Relaxed surfaces of TmPt9Bi2 (P-3m1)

Miller indices refer to the conventional cell with roughly a = 5.8 Å, c = 7.1 Å. A slab's termination, or an adsorbate's site, needn't be the most stable one. Unless it was free, the lattice is the bulk crystal's, which may come from another functional.

A (0001) slab (2 Bi, 9 Pt and 1 Tm atoms), relaxed in RPBE:
12
Lattice="5.8963 0 0 -2.9482 5.1064 0 0 0 20.1757" pbc="T T F"
Bi 2.948 1.702 7.484
Pt 0 1.681 7.79
Pt -1.493 4.266 7.79
Pt 1.493 4.266 7.79
Tm 0 0 10.088
Pt 2.948 0 10.088
Pt -1.474 2.553 10.088
Pt 1.474 2.553 10.088
Pt 1.456 0.84 12.386
Pt 4.441 0.84 12.386
Pt 2.948 3.426 12.386
Bi 0 3.404 12.692

A (0001) slab with S added as an adsorbate (2 Bi, 9 Pt, 1 S and 1 Tm atoms), relaxed in RPBE with the first 8 atoms held:
13
Lattice="5.8963 0 0 -2.9482 5.1064 0 0 0 20.1757" pbc="T T F"
Bi 2.948 1.702 6.234
Pt 0 1.681 6.54
Pt -1.493 4.266 6.54
Pt 1.493 4.266 6.54
Tm 0 0 8.838
Pt 2.948 0 8.838
Pt -1.474 2.553 8.838
Pt 1.474 2.553 8.838
Pt 1.53 0.884 11.176
Pt 4.364 0.884 11.176
Pt 2.947 3.338 11.176
Bi -0.002 3.404 11.363
S 5.895 0 12.699
